Relaxed surfaces of Mn4Al4Ge (P4/nmm)

Miller indices refer to the conventional cell with roughly a = 3.9 Å, c = 16.8 Å. A slab's termination, or an adsorbate's site, needn't be the most stable one. Unless it was free, the lattice is the bulk crystal's, which may come from another functional.

A (001) slab (8 Al, 2 Ge and 8 Mn atoms), relaxed in RPBE:
18
Lattice="3.9472 0 0 0 3.9472 0 0 0 28.1665" pbc="T T F"
Ge 0 1.974 6.903
Al 1.974 0 7.122
Mn 0 0 8.836
Mn 1.974 1.974 8.836
Al 1.974 0 10.588
Al 0 1.974 10.589
Mn 0 0 12.326
Mn 1.974 1.974 12.326
Al 1.974 0 14.082
Al 0 1.974 14.084
Mn 0 0 15.84
Mn 1.974 1.974 15.84
Al 1.974 0 17.577
Al 0 1.974 17.578
Mn 0 0 19.33
Mn 1.974 1.974 19.33
Al 0 1.974 21.044
Ge 1.974 0 21.263

A (001) slab with H added as an adsorbate (32 Al, 8 Ge, 1 H and 32 Mn atoms, net moment 0.9 μB), relaxed in RPBE with the first 40 atoms held:
73
Lattice="7.8944 0 0 0 7.8944 0 0 0 28.1665" pbc="T T F"
Ge 0 1.974 5.653
Ge 3.947 1.974 5.653
Ge 0 5.921 5.653
Ge 3.947 5.921 5.653
Al 1.974 0 5.872
Al 5.921 0 5.872
Al 1.974 3.947 5.872
Al 5.921 3.947 5.872
Mn 0 0 7.586
Mn 3.947 0 7.586
Mn 1.974 1.974 7.586
Mn 5.921 1.974 7.586
Mn 0 3.947 7.586
Mn 3.947 3.947 7.586
Mn 1.974 5.921 7.586
Mn 5.921 5.921 7.586
Al 1.974 0 9.338
Al 5.921 0 9.338
Al 0 1.974 9.339
Al 3.947 1.974 9.339
Al 1.974 3.947 9.338
Al 5.921 3.947 9.338
Al 0 5.921 9.339
Al 3.947 5.921 9.339
Mn 0 0 11.076
Mn 3.947 0 11.076
Mn 1.974 1.974 11.076
Mn 5.921 1.974 11.076
Mn 0 3.947 11.076
Mn 3.947 3.947 11.076
Mn 1.974 5.921 11.076
Mn 5.921 5.921 11.076
Al 1.974 0 12.832
Al 5.921 0 12.832
Al 0 1.974 12.834
Al 3.947 1.974 12.834
Al 1.974 3.947 12.832
Al 5.921 3.947 12.832
Al 0 5.921 12.834
Al 3.947 5.921 12.834
Mn 0 0.003 14.582
Mn 3.947 0.011 14.59
Mn 1.97 1.974 14.582
Mn 5.924 1.974 14.582
Mn 0 3.944 14.582
Mn 3.947 3.936 14.591
Mn 1.962 5.921 14.59
Mn 5.932 5.921 14.591
Al 1.963 0.011 16.325
Al 5.931 0.011 16.325
Al 0 1.974 16.332
Al 3.947 1.974 16.343
Al 1.962 3.937 16.325
Al 5.932 3.936 16.325
Al 0 5.921 16.343
Al 3.947 5.921 16.284
Mn 3.947 3.967 18.021
Mn 1.993 5.921 18.022
Mn 5.901 5.921 18.021
Mn 3.947 7.875 18.022
Mn 0 0.029 18.124
Mn 1.945 1.974 18.124
Mn 5.949 1.974 18.125
Mn 0 3.919 18.125
Al 3.947 1.974 19.731
Al 0 5.921 19.731
Al 3.946 5.922 19.776
Ge 2.025 3.998 19.923
Ge 5.869 3.999 19.923
Ge 2.023 7.845 19.923
Ge 5.87 7.843 19.923
Al 7.893 1.975 20.002
H 0.002 1.972 21.599

A (001) slab with S added as an adsorbate (32 Al, 8 Ge, 32 Mn and 1 S atoms, net moment 1.3 μB), relaxed in RPBE with the first 40 atoms held:
73
Lattice="7.8944 0 0 0 7.8944 0 0 0 28.1665" pbc="T T F"
Ge 0 1.974 5.653
Ge 3.947 1.974 5.653
Ge 0 5.921 5.653
Ge 3.947 5.921 5.653
Al 1.974 0 5.872
Al 5.921 0 5.872
Al 1.974 3.947 5.872
Al 5.921 3.947 5.872
Mn 0 0 7.586
Mn 3.947 0 7.586
Mn 1.974 1.974 7.586
Mn 5.921 1.974 7.586
Mn 0 3.947 7.586
Mn 3.947 3.947 7.586
Mn 1.974 5.921 7.586
Mn 5.921 5.921 7.586
Al 1.974 0 9.338
Al 5.921 0 9.338
Al 0 1.974 9.339
Al 3.947 1.974 9.339
Al 1.974 3.947 9.338
Al 5.921 3.947 9.338
Al 0 5.921 9.339
Al 3.947 5.921 9.339
Mn 0 0 11.076
Mn 3.947 0 11.076
Mn 1.974 1.974 11.076
Mn 5.921 1.974 11.076
Mn 0 3.947 11.076
Mn 3.947 3.947 11.076
Mn 1.974 5.921 11.076
Mn 5.921 5.921 11.076
Al 1.974 0 12.832
Al 5.921 0 12.832
Al 0 1.974 12.834
Al 3.947 1.974 12.834
Al 1.974 3.947 12.832
Al 5.921 3.947 12.832
Al 0 5.921 12.834
Al 3.947 5.921 12.834
Mn 3.945 0.005 14.586
Mn 1.978 1.974 14.593
Mn 5.919 1.973 14.578
Mn 0.001 3.949 14.578
Mn 3.948 3.945 14.599
Mn 1.968 5.922 14.586
Mn 5.923 5.92 14.599
Mn 7.894 7.89 14.593
Al 1.974 -0.001 16.337
Al 5.912 0.008 16.324
Al 3.956 1.968 16.35
Al 7.892 1.976 16.318
Al 5.935 3.933 16.33
Al 1.966 3.956 16.324
Al 0.005 5.912 16.35
Al 3.931 5.937 16.326
Mn 3.959 3.967 18.025
Mn 5.901 5.909 18.025
Mn 3.969 0.005 18.118
Mn 7.856 0.023 18.06
Mn 1.951 2.012 18.06
Mn 5.965 1.967 18.137
Mn 0.006 3.903 18.137
Mn 1.969 5.899 18.118
Ge 1.949 0.025 19.681
Al 3.948 2.05 19.71
Al 7.818 5.92 19.71
Al 3.999 5.869 19.78
Al 0.037 1.937 19.949
Ge 2.018 3.994 19.992
Ge 5.911 3.957 20.008
Ge 5.874 7.85 19.992
S 1.115 0.859 21.679

A (001) slab with S added as an adsorbate (32 Al, 8 Ge, 32 Mn and 1 S atoms, net moment 1.4 μB), relaxed in RPBE with the first 40 atoms held:
73
Lattice="7.8944 0 0 0 7.8944 0 0 0 28.1665" pbc="T T F"
Ge 0 1.974 5.653
Ge 3.947 1.974 5.653
Ge 0 5.921 5.653
Ge 3.947 5.921 5.653
Al 1.974 0 5.872
Al 5.921 0 5.872
Al 1.974 3.947 5.872
Al 5.921 3.947 5.872
Mn 0 0 7.586
Mn 3.947 0 7.586
Mn 1.974 1.974 7.586
Mn 5.921 1.974 7.586
Mn 0 3.947 7.586
Mn 3.947 3.947 7.586
Mn 1.974 5.921 7.586
Mn 5.921 5.921 7.586
Al 1.974 0 9.338
Al 5.921 0 9.338
Al 0 1.974 9.339
Al 3.947 1.974 9.339
Al 1.974 3.947 9.338
Al 5.921 3.947 9.338
Al 0 5.921 9.339
Al 3.947 5.921 9.339
Mn 0 0 11.076
Mn 3.947 0 11.076
Mn 1.974 1.974 11.076
Mn 5.921 1.974 11.076
Mn 0 3.947 11.076
Mn 3.947 3.947 11.076
Mn 1.974 5.921 11.076
Mn 5.921 5.921 11.076
Al 1.974 0 12.832
Al 5.921 0 12.832
Al 0 1.974 12.834
Al 3.947 1.974 12.834
Al 1.974 3.947 12.832
Al 5.921 3.947 12.832
Al 0 5.921 12.834
Al 3.947 5.921 12.834
Mn 3.956 0.002 14.583
Mn 7.885 0.002 14.583
Mn 1.974 1.978 14.599
Mn 5.921 1.971 14.556
Mn 3.955 3.946 14.59
Mn 7.887 3.946 14.59
Mn 1.974 5.917 14.605
Mn 5.921 5.924 14.607
Al 5.921 0.027 16.345
Al 3.971 1.975 16.331
Al 7.871 1.975 16.331
Al 1.974 3.949 16.332
Al 5.921 3.929 16.333
Al 3.95 5.919 16.345
Al 7.891 5.919 16.345
Al 1.974 7.89 16.299
Mn 1.974 1.931 17.986
Mn 5.921 5.941 18.039
Mn 1.974 5.961 18.03
Mn 0.001 0.036 18.109
Mn 3.946 0.036 18.109
Mn 4.014 3.906 18.108
Mn 7.827 3.906 18.108
Mn 5.921 1.965 18.256
Ge 1.974 3.994 19.528
Al 4.024 5.929 19.731
Al 7.818 5.929 19.731
Al 0.208 1.966 19.91
Al 3.74 1.966 19.91
Ge 1.974 7.704 19.926
Ge 5.921 3.971 20.095
Ge 5.921 7.884 20.059
S 1.974 2.741 21.532

A (001) slab (32 Al, 8 Ge and 32 Mn atoms), relaxed in RPBE with the first 40 atoms held:
72
Lattice="7.8944 0 0 0 7.8944 0 0 0 28.1665" pbc="T T F"
Ge 0 1.974 5.653
Ge 3.947 1.974 5.653
Ge 0 5.921 5.653
Ge 3.947 5.921 5.653
Al 1.974 0 5.872
Al 5.921 0 5.872
Al 1.974 3.947 5.872
Al 5.921 3.947 5.872
Mn 0 0 7.586
Mn 3.947 0 7.586
Mn 1.974 1.974 7.586
Mn 5.921 1.974 7.586
Mn 0 3.947 7.586
Mn 3.947 3.947 7.586
Mn 1.974 5.921 7.586
Mn 5.921 5.921 7.586
Al 1.974 0 9.338
Al 5.921 0 9.338
Al 0 1.974 9.339
Al 3.947 1.974 9.339
Al 1.974 3.947 9.338
Al 5.921 3.947 9.338
Al 0 5.921 9.339
Al 3.947 5.921 9.339
Mn 0 0 11.076
Mn 3.947 0 11.076
Mn 1.974 1.974 11.076
Mn 5.921 1.974 11.076
Mn 0 3.947 11.076
Mn 3.947 3.947 11.076
Mn 1.974 5.921 11.076
Mn 5.921 5.921 11.076
Al 1.974 0 12.832
Al 5.921 0 12.832
Al 0 1.974 12.834
Al 3.947 1.974 12.834
Al 1.974 3.947 12.832
Al 5.921 3.947 12.832
Al 0 5.921 12.834
Al 3.947 5.921 12.834
Mn 0 0 14.588
Mn 3.947 0 14.588
Mn 1.974 1.973 14.588
Mn 5.921 1.974 14.587
Mn 0 3.947 14.587
Mn 3.948 3.947 14.588
Mn 1.974 5.921 14.588
Mn 5.921 5.92 14.588
Al 1.974 0 16.326
Al 5.921 0 16.326
Al 0 1.973 16.327
Al 3.948 1.973 16.327
Al 1.974 3.947 16.326
Al 5.921 3.947 16.327
Al 0 5.92 16.327
Al 3.947 5.921 16.327
Mn 0.002 0 18.08
Mn 3.947 0 18.081
Mn 1.974 1.972 18.08
Mn 5.922 1.972 18.082
Mn 0.001 3.946 18.082
Mn 3.947 3.947 18.081
Mn 1.974 5.921 18.081
Mn 5.921 5.921 18.081
Al 0.002 1.972 19.796
Al 3.946 1.973 19.795
Al 0.001 5.922 19.795
Al 3.947 5.921 19.794
Ge 1.974 0 20.011
Ge 5.921 -0.001 20.014
Ge 1.974 3.947 20.014
Ge 5.921 3.947 20.017
